Relaxed structures from a DFT study of Al(N(CH3)2)2Cp adsorbed on Al-terminated RuAl(100)

They can include metastable forms and reference structures, such as a clean host or a free molecule. Learned potentials proposed many of the starting structures, and made any amorphous part.

A slab (Al73C9H17N2Ru54), relaxed in rev-vdW-DF2 with the first 72 atoms held:
155
Lattice="12.6974 0 0 0 12.6974 0 0 0 25" pbc="T T F"
Al 0 0 6
Al 4.233 0 6
Al 8.465 0 6
Al 2.116 2.116 6
Al 6.349 2.116 6
Al 10.581 2.116 6
Al 0 4.233 6
Al 4.233 4.233 6
Al 8.465 4.233 6
Al 2.116 6.349 6
Al 6.349 6.349 6
Al 10.581 6.349 6
Al 0 8.465 6
Al 4.233 8.465 6
Al 8.465 8.465 6
Al 2.116 10.581 6
Al 6.349 10.581 6
Al 10.581 10.581 6
Ru 2.116 0 7.496
Ru 6.349 0 7.496
Ru 10.581 0 7.496
Ru 0 2.116 7.496
Ru 4.233 2.116 7.496
Ru 8.465 2.116 7.496
Ru 2.116 4.233 7.496
Ru 6.349 4.233 7.496
Ru 10.581 4.233 7.496
Ru 0 6.349 7.496
Ru 4.233 6.349 7.496
Ru 8.465 6.349 7.496
Ru 2.116 8.465 7.496
Ru 6.349 8.465 7.496
Ru 10.581 8.465 7.496
Ru 0 10.581 7.496
Ru 4.233 10.581 7.496
Ru 8.465 10.581 7.496
Al 0 0 8.993
Al 4.233 0 8.993
Al 8.465 0 8.993
Al 2.116 2.116 8.993
Al 6.349 2.116 8.993
Al 10.581 2.116 8.993
Al 0 4.233 8.993
Al 4.233 4.233 8.993
Al 8.465 4.233 8.993
Al 2.116 6.349 8.993
Al 6.349 6.349 8.993
Al 10.581 6.349 8.993
Al 0 8.465 8.993
Al 4.233 8.465 8.993
Al 8.465 8.465 8.993
Al 2.116 10.581 8.993
Al 6.349 10.581 8.993
Al 10.581 10.581 8.993
Ru 2.116 0 10.489
Ru 6.349 0 10.489
Ru 10.581 0 10.489
Ru 0 2.116 10.489
Ru 4.233 2.116 10.489
Ru 8.465 2.116 10.489
Ru 2.116 4.233 10.489
Ru 6.349 4.233 10.489
Ru 10.581 4.233 10.489
Ru 0 6.349 10.489
Ru 4.233 6.349 10.489
Ru 8.465 6.349 10.489
Ru 2.116 8.465 10.489
Ru 6.349 8.465 10.489
Ru 10.581 8.465 10.489
Ru 0 10.581 10.489
Ru 4.233 10.581 10.489
Ru 8.465 10.581 10.489
Al 10.581 2.166 11.93
Al 4.233 4.228 11.948
Al 4.232 0.002 11.966
Al 2.114 2.11 11.959
Al 6.351 2.11 11.959
Al 0 4.231 11.957
Al 8.465 4.232 11.957
Al 2.114 6.352 11.951
Al 6.351 6.352 11.951
Al 10.581 6.374 11.976
Al 4.233 8.461 11.954
Al 8.492 8.456 11.994
Al 12.67 8.456 11.994
Al 10.581 10.545 11.973
Al 2.117 10.583 11.954
Al 6.348 10.583 11.954
Al 0.035 12.687 11.963
Al 8.43 12.687 11.963
Ru 10.581 0.068 13.356
Ru 4.232 2.115 13.533
Ru 8.481 2.089 13.539
Ru 12.682 2.089 13.539
Ru 2.119 4.229 13.507
Ru 6.346 4.229 13.507
Ru 10.581 4.211 13.518
Ru 4.233 6.34 13.518
Ru 0.006 6.363 13.526
Ru 8.459 6.363 13.527
Ru 2.112 8.459 13.54
Ru 6.353 8.458 13.541
Ru 0.004 10.559 13.502
Ru 4.233 10.576 13.509
Ru 8.461 10.558 13.502
Ru 2.093 0.002 13.554
Ru 6.372 0.002 13.554
Ru 10.581 8.527 13.861
Al 10.582 6.285 14.745
Al 2.098 2.117 14.773
Al 6.367 2.116 14.773
Al 0.002 4.223 14.752
Al 4.232 4.229 14.774
Al 8.463 4.223 14.752
Al 2.12 6.33 14.773
Al 6.345 6.33 14.773
Al 4.232 8.461 14.766
Al 2.107 10.587 14.753
Al 6.358 10.587 14.754
Al 10.581 10.876 14.758
Al 4.232 12.688 14.766
Al 10.581 2.072 14.857
Al 8.528 12.652 14.933
Al 12.633 12.652 14.934
Al 0.103 8.438 14.975
Al 8.363 8.438 14.976
Al 10.582 9.095 16.394
C 10.58 11.391 16.918
C 9.335 12.375 16.867
C 11.823 12.377 16.869
N 8.841 8.49 17.034
N 12.326 8.495 17.032
C 9.893 0.996 17.229
C 11.262 0.998 17.229
H 9.453 6.448 17.161
H 11.726 6.449 17.162
H 0.626 10.346 17.254
H 7.835 10.338 17.262
H 9.269 1.856 17.487
H 11.884 1.858 17.488
H 8.512 12.086 17.538
H 12.644 12.092 17.542
H 0.672 6.777 17.735
H 7.806 6.765 17.733
C 8.832 7.177 17.705
C 12.341 7.183 17.706
C 0.513 9.398 17.791
C 7.953 9.388 17.796
H 1.514 8.94 17.894
H 6.954 8.925 17.899
H 10.58 10.915 17.931
H 9.205 7.254 18.743
H 11.967 7.26 18.744
H 0.121 9.606 18.803
H 8.345 9.595 18.809

A slab (Al73C9H17N2Ru54), relaxed in rev-vdW-DF2 with the first 72 atoms held:
155
Lattice="12.6974 0 0 0 12.6974 0 0 0 25" pbc="T T F"
Al 0 0 6
Al 4.233 0 6
Al 8.465 0 6
Al 2.116 2.116 6
Al 6.349 2.116 6
Al 10.581 2.116 6
Al 0 4.233 6
Al 4.233 4.233 6
Al 8.465 4.233 6
Al 2.116 6.349 6
Al 6.349 6.349 6
Al 10.581 6.349 6
Al 0 8.465 6
Al 4.233 8.465 6
Al 8.465 8.465 6
Al 2.116 10.581 6
Al 6.349 10.581 6
Al 10.581 10.581 6
Ru 2.116 0 7.496
Ru 6.349 0 7.496
Ru 10.581 0 7.496
Ru 0 2.116 7.496
Ru 4.233 2.116 7.496
Ru 8.465 2.116 7.496
Ru 2.116 4.233 7.496
Ru 6.349 4.233 7.496
Ru 10.581 4.233 7.496
Ru 0 6.349 7.496
Ru 4.233 6.349 7.496
Ru 8.465 6.349 7.496
Ru 2.116 8.465 7.496
Ru 6.349 8.465 7.496
Ru 10.581 8.465 7.496
Ru 0 10.581 7.496
Ru 4.233 10.581 7.496
Ru 8.465 10.581 7.496
Al 0 0 8.993
Al 4.233 0 8.993
Al 8.465 0 8.993
Al 2.116 2.116 8.993
Al 6.349 2.116 8.993
Al 10.581 2.116 8.993
Al 0 4.233 8.993
Al 4.233 4.233 8.993
Al 8.465 4.233 8.993
Al 2.116 6.349 8.993
Al 6.349 6.349 8.993
Al 10.581 6.349 8.993
Al 0 8.465 8.993
Al 4.233 8.465 8.993
Al 8.465 8.465 8.993
Al 2.116 10.581 8.993
Al 6.349 10.581 8.993
Al 10.581 10.581 8.993
Ru 2.116 0 10.489
Ru 6.349 0 10.489
Ru 10.581 0 10.489
Ru 0 2.116 10.489
Ru 4.233 2.116 10.489
Ru 8.465 2.116 10.489
Ru 2.116 4.233 10.489
Ru 6.349 4.233 10.489
Ru 10.581 4.233 10.489
Ru 0 6.349 10.489
Ru 4.233 6.349 10.489
Ru 8.465 6.349 10.489
Ru 2.116 8.465 10.489
Ru 6.349 8.465 10.489
Ru 10.581 8.465 10.489
Ru 0 10.581 10.489
Ru 4.233 10.581 10.489
Ru 8.465 10.581 10.489
Al 8.467 0.001 11.945
Al 12.696 0.002 11.948
Al 2.114 2.12 11.941
Al 6.351 2.128 11.949
Al 10.583 2.115 11.948
Al 0.004 4.231 11.941
Al 8.456 4.232 11.949
Al 10.578 6.349 11.94
Al 0.012 8.467 11.949
Al 2.116 10.572 11.949
Al 10.582 10.583 11.945
Al 4.233 12.695 11.939
Al 4.241 4.265 11.985
Al 2.149 6.358 11.985
Al 6.315 6.355 12.011
Al 4.238 8.431 12.011
Al 8.445 8.464 11.955
Al 6.348 10.561 11.955
Ru 2.114 0.011 13.513
Ru 6.351 0.004 13.515
Ru 10.582 0.001 13.528
Ru 0.001 2.118 13.518
Ru 4.233 2.102 13.499
Ru 8.467 2.111 13.509
Ru 2.13 4.247 13.495
Ru 10.592 4.231 13.513
Ru 6.334 4.254 13.541
Ru 8.477 6.347 13.506
Ru 12.683 6.35 13.499
Ru 2.138 8.45 13.542
Ru 10.585 8.467 13.515
Ru 4.231 10.594 13.505
Ru 8.472 10.588 13.502
Ru 12.692 10.584 13.51
Ru 6.318 8.433 13.592
Ru 4.248 6.366 14.082
Al 2.112 2.133 14.748
Al 0.016 4.229 14.748
Al 8.48 4.217 14.739
Al 8.466 8.479 14.74
Al 2.101 10.597 14.738
Al 6.363 10.583 14.739
Al 0.003 0.002 14.768
Al 8.463 0 14.769
Al 6.353 2.124 14.754
Al 10.583 2.119 14.768
Al 10.575 6.348 14.764
Al 0.007 8.469 14.755
Al 10.581 10.58 14.769
Al 4.231 12.692 14.764
Al 4.206 4.095 14.853
Al 1.977 6.323 14.857
Al 6.553 6.316 15
Al 4.202 8.671 14.998
Al 4.436 6.558 16.64
N 6.39 6.224 17.026
N 4.12 8.516 17.024
H 6.101 4.116 17.057
H 2.008 8.262 17.062
H 6.038 9.418 17.235
H 7.323 8.126 17.251
H 7.74 4.644 17.485
H 2.566 9.892 17.489
H 2.184 2.432 17.57
H 0.282 4.354 17.559
C 6.663 4.891 17.591
C 2.794 8.81 17.594
C 2.355 3.499 17.729
C 1.35 4.515 17.722
H 8.311 6.743 17.75
C 7.283 7.15 17.747
C 5.063 9.397 17.736
H 4.674 10.432 17.736
C 3.571 4.082 18.034
C 1.945 5.727 18.022
H 4.495 3.539 18.205
C 3.386 5.527 18.184
H 1.41 6.657 18.189
H 6.415 4.852 18.669
H 2.754 8.563 18.672
H 6.97 7.295 18.797
H 5.208 9.088 18.788
H 3.906 6.047 19.006

A slab (Al73C9H17N2Ru54), relaxed in rev-vdW-DF2 with the first 72 atoms held:
155
Lattice="12.6974 0 0 0 12.6974 0 0 0 25" pbc="T T F"
Al 0 0 6
Al 4.233 0 6
Al 8.465 0 6
Al 2.116 2.116 6
Al 6.349 2.116 6
Al 10.581 2.116 6
Al 0 4.233 6
Al 4.233 4.233 6
Al 8.465 4.233 6
Al 2.116 6.349 6
Al 6.349 6.349 6
Al 10.581 6.349 6
Al 0 8.465 6
Al 4.233 8.465 6
Al 8.465 8.465 6
Al 2.116 10.581 6
Al 6.349 10.581 6
Al 10.581 10.581 6
Ru 2.116 0 7.496
Ru 6.349 0 7.496
Ru 10.581 0 7.496
Ru 0 2.116 7.496
Ru 4.233 2.116 7.496
Ru 8.465 2.116 7.496
Ru 2.116 4.233 7.496
Ru 6.349 4.233 7.496
Ru 10.581 4.233 7.496
Ru 0 6.349 7.496
Ru 4.233 6.349 7.496
Ru 8.465 6.349 7.496
Ru 2.116 8.465 7.496
Ru 6.349 8.465 7.496
Ru 10.581 8.465 7.496
Ru 0 10.581 7.496
Ru 4.233 10.581 7.496
Ru 8.465 10.581 7.496
Al 0 0 8.993
Al 4.233 0 8.993
Al 8.465 0 8.993
Al 2.116 2.116 8.993
Al 6.349 2.116 8.993
Al 10.581 2.116 8.993
Al 0 4.233 8.993
Al 4.233 4.233 8.993
Al 8.465 4.233 8.993
Al 2.116 6.349 8.993
Al 6.349 6.349 8.993
Al 10.581 6.349 8.993
Al 0 8.465 8.993
Al 4.233 8.465 8.993
Al 8.465 8.465 8.993
Al 2.116 10.581 8.993
Al 6.349 10.581 8.993
Al 10.581 10.581 8.993
Ru 2.116 0 10.489
Ru 6.349 0 10.489
Ru 10.581 0 10.489
Ru 0 2.116 10.489
Ru 4.233 2.116 10.489
Ru 8.465 2.116 10.489
Ru 2.116 4.233 10.489
Ru 6.349 4.233 10.489
Ru 10.581 4.233 10.489
Ru 0 6.349 10.489
Ru 4.233 6.349 10.489
Ru 8.465 6.349 10.489
Ru 2.116 8.465 10.489
Ru 6.349 8.465 10.489
Ru 10.581 8.465 10.489
Ru 0 10.581 10.489
Ru 4.233 10.581 10.489
Ru 8.465 10.581 10.489
Al 4.238 0.011 11.949
Al 10.579 2.109 11.948
Al 8.458 4.23 11.941
Al 10.587 6.355 11.943
Al 8.464 8.467 11.945
Al 2.112 10.571 11.943
Al 6.353 10.581 11.944
Al 8.476 0.002 11.957
Al 6.343 2.114 11.957
Al 2.137 2.159 11.998
Al 0.038 4.242 11.979
Al 4.201 4.24 12.011
Al 2.122 6.312 12.011
Al 6.327 6.349 11.958
Al 4.231 8.443 11.956
Al 0 8.47 11.956
Al 10.583 10.588 11.955
Al 12.685 12.688 11.957
Ru 0.028 2.1 13.446
Ru 10.61 0.011 13.541
Ru 4.211 2.129 13.537
Ru 8.484 2.117 13.53
Ru 6.356 4.231 13.508
Ru 10.567 4.235 13.485
Ru 0.007 6.343 13.521
Ru 8.466 6.352 13.517
Ru 2.113 8.47 13.513
Ru 6.354 8.47 13.51
Ru 10.573 8.469 13.509
Ru 4.237 10.577 13.503
Ru 8.466 10.581 13.522
Ru 12.695 10.62 13.534
Ru 2.093 12.69 13.461
Ru 6.358 12.688 13.517
Ru 4.199 6.324 13.593
Ru 2.147 4.226 13.933
Al 4.207 0.004 14.724
Al 6.353 2.101 14.738
Al 10.591 6.349 14.748
Al 6.346 6.357 14.744
Al 4.236 8.463 14.75
Al 12.684 8.495 14.738
Al 8.49 0.002 14.766
Al 10.64 2.129 14.775
Al 8.461 4.233 14.766
Al 12.605 4.167 14.778
Al 8.465 8.466 14.771
Al 2.115 10.601 14.75
Al 6.347 10.581 14.77
Al 10.586 10.591 14.771
Al 0.011 0.043 15.011
Al 2.082 1.953 15.009
Al 4.398 4.191 14.986
Al 2.047 6.495 14.983
Al 2.27 4.356 16.629
C 0.284 0.723 16.955
C 1.586 1.605 16.979
N 4.234 4.126 16.997
N 1.872 6.287 17.001
H 4.08 2.006 17.086
H 12.527 5.661 17.054
H 4.976 6.108 17.195
H 3.654 7.423 17.297
C 11.932 1.686 17.359
H 2.387 1.073 17.515
H 10.873 1.414 17.467
H 0.09 7.367 17.474
H 5.671 2.66 17.559
C 4.575 2.828 17.611
C 0.513 6.347 17.573
H 0.308 12.549 17.642
C 12.415 2.918 17.681
C 1.217 2.967 17.671
H 6.097 4.832 17.716
C 5.034 5.14 17.705
C 2.674 7.26 17.765
H 2.155 8.237 17.779
H 11.781 3.733 18.044
H 0.527 6.08 18.646
H 4.28 2.802 18.677
H 1.565 3.035 18.73
H 4.706 5.266 18.753
H 2.83 6.939 18.81
